Relaxed structures from a DFT study of a free-standing (111) film of 5 cation layers cut from polar orthorhombic (Pca21) ZrO2; polar axis c, with 1 × (Cl⁻ added on the positive face and H⁺ added on the negative face) per 46 Å² cell

They can include metastable forms, forms that only their symmetry keeps from distorting, and reference structures, such as a clean host or a free molecule. Many lattices were held, and may come from another functional. Learned potentials proposed many of the starting structures, and made any amorphous part.

A film (1 Cl, 1 H, 40 O and 20 Zr atoms), relaxed in r2SCAN+rVV10:
62
Lattice="7.1749 0 0 3.5716 6.3778 0 0 0 29.9" pbc="T T F"
Cl 5.755 4.522 7.009
O 0.643 0.337 8.138
O 8.741 5.731 8.082
O 3.615 2.516 8.257
Zr 3.52 4.907 8.718
Zr 5.236 1.308 8.976
Zr 1.801 1.705 9.001
O 6.887 2.599 9.057
Zr 7.221 4.656 9.114
O 3.338 0.291 9.638
O 9.087 3.754 9.765
O 5.048 4.654 9.995
O 6.288 0.004 10.288
O 4.609 2.065 10.923
O 1.559 1.432 11.021
O 7.237 4.644 11.303
Zr 3.463 0.455 11.782
Zr 5.34 3.719 11.862
Zr 8.831 3.383 11.961
Zr 7.147 0.239 12.076
O 3.333 4.494 12.179
O 6.947 2.307 12.59
O 5.448 5.793 12.744
O 5.127 0.189 12.905
O 2.827 2.012 13.136
O 8.194 4.076 13.914
O 5.144 3.452 13.981
O 7.222 0.277 14.326
Zr 7.015 2.466 14.731
Zr 5.22 5.382 14.91
Zr 8.922 5.735 14.855
Zr 3.555 2.262 15.025
O 3.339 0.132 15.073
O 3.337 4.316 15.567
O 5.418 1.446 15.704
O 1.538 2.17 15.826
O 6.428 4.044 16.093
O 4.622 6.054 16.891
O 8.739 5.503 16.974
O 3.608 2.298 17.283
Zr 3.411 4.491 17.688
Zr 1.749 1.353 17.805
Zr 5.2 1.058 17.935
O 6.919 2.146 18.015
Zr 7.133 4.309 17.968
O 6.897 6.325 18.541
O 8.981 3.471 18.647
O 5.128 4.117 18.761
O 10.044 6.061 19.09
O 1.562 1.178 19.91
O 4.572 1.71 19.874
O 7.199 4.36 20.242
Zr 5.291 3.472 20.705
Zr 3.402 0.091 20.751
Zr 8.711 3.009 20.761
O 3.261 4.054 21.05
Zr 10.546 6.367 20.995
O 6.836 2.136 21.48
O 5.239 5.484 21.504
O 8.686 6.137 21.737
O 2.649 1.642 22.122
H 3.145 1.931 22.891

A film (1 Cl, 1 H, 40 O and 20 Zr atoms), relaxed in r2SCAN+rVV10:
62
Lattice="7.1749 0 0 3.5716 6.3778 0 0 0 30" pbc="T T F"
Cl 5.788 4.513 7.005
O 0.68 0.328 8.134
O 8.772 5.729 8.079
O 3.645 2.51 8.251
Zr 3.55 4.905 8.719
Zr 5.265 1.304 8.974
Zr 1.832 1.701 8.995
O 6.92 2.592 9.051
Zr 7.252 4.65 9.11
O 3.369 0.286 9.636
O 9.118 3.751 9.762
O 5.082 4.647 9.991
O 6.325 0 10.283
O 4.642 2.061 10.92
O 1.591 1.43 11.017
O 7.268 4.639 11.301
Zr 3.495 0.451 11.778
Zr 5.372 3.715 11.859
Zr 8.862 3.379 11.959
Zr 7.18 0.236 12.072
O 3.366 4.49 12.175
O 6.98 2.302 12.589
O 5.479 5.79 12.74
O 5.16 0.184 12.899
O 2.861 2.009 13.131
O 8.227 4.071 13.911
O 5.176 3.45 13.977
O 7.253 0.272 14.326
Zr 7.045 2.462 14.73
Zr 5.252 5.379 14.907
Zr 8.953 5.73 14.85
Zr 3.584 2.26 15.018
O 3.372 0.129 15.066
O 3.371 4.312 15.568
O 5.447 1.445 15.7
O 1.572 2.164 15.817
O 6.46 4.041 16.089
O 4.667 6.044 16.89
O 8.769 5.501 16.967
O 3.638 2.295 17.285
Zr 3.445 4.487 17.69
Zr 1.779 1.351 17.798
Zr 5.232 1.053 17.925
O 6.95 2.143 17.999
Zr 7.157 4.305 17.968
O 6.939 6.322 18.549
O 9.003 3.475 18.64
O 5.161 4.111 18.774
O 10.084 6.069 19.067
O 1.601 1.185 19.89
O 4.625 1.703 19.888
O 7.22 4.344 20.251
Zr 3.446 0.09 20.745
Zr 5.318 3.462 20.728
Zr 8.747 3.009 20.758
O 3.309 4.067 20.98
Zr 10.581 6.358 20.976
O 6.902 2.119 21.505
O 5.281 5.508 21.537
O 8.733 6.09 21.715
O 2.793 1.699 22.119
H 2.536 1.402 22.995

A film (1 Cl, 1 H, 40 O and 20 Zr atoms), relaxed in r2SCAN+rVV10:
62
Lattice="7.1749 0 0 3.5716 6.3778 0 0 0 30" pbc="T T F"
Cl 8.261 3.347 6.991
O 1 0.072 8.152
O 8.791 5.895 8.258
O 3.68 2.602 8.435
Zr 3.466 4.937 8.912
Zr 1.787 1.712 8.982
Zr 5.175 1.384 9.172
Zr 7.313 4.623 9.245
O 6.873 2.53 9.265
O 3.355 0.274 9.767
O 9.087 3.787 9.939
O 5.173 4.52 9.979
O 10.023 6.373 10.368
O 1.59 1.457 11.098
O 4.618 2.044 11.112
O 7.271 4.658 11.427
Zr 3.456 0.454 11.899
Zr 5.383 3.732 11.958
Zr 8.866 3.369 12.08
Zr 7.184 0.265 12.196
O 3.386 4.487 12.237
O 6.97 2.317 12.707
O 5.455 5.791 12.846
O 5.16 0.168 13
O 2.82 2.005 13.271
O 8.223 4.076 14.038
O 5.164 3.456 14.09
O 7.248 0.281 14.446
Zr 7.037 2.473 14.849
Zr 5.238 5.379 15.029
Zr 8.941 5.742 14.964
Zr 3.573 2.267 15.146
O 3.36 0.13 15.176
O 3.359 4.319 15.685
O 5.436 1.45 15.818
O 1.557 2.173 15.951
O 6.444 4.045 16.212
O 4.648 6.053 17.009
O 8.757 5.505 17.09
O 3.628 2.299 17.401
Zr 3.43 4.494 17.807
Zr 1.768 1.354 17.924
Zr 5.219 1.059 18.051
O 6.938 2.148 18.131
Zr 7.153 4.311 18.087
O 6.918 6.327 18.662
O 9 3.474 18.767
O 5.148 4.118 18.881
O 10.067 6.064 19.204
O 1.582 1.183 20.029
O 4.596 1.712 19.992
O 7.218 4.361 20.361
Zr 5.311 3.474 20.827
Zr 3.424 0.094 20.867
Zr 8.731 3.013 20.881
Zr 10.568 6.371 21.109
O 3.282 4.057 21.165
O 6.858 2.139 21.604
O 5.259 5.487 21.621
O 8.708 6.137 21.85
O 2.673 1.645 22.24
H 3.169 1.933 23.009
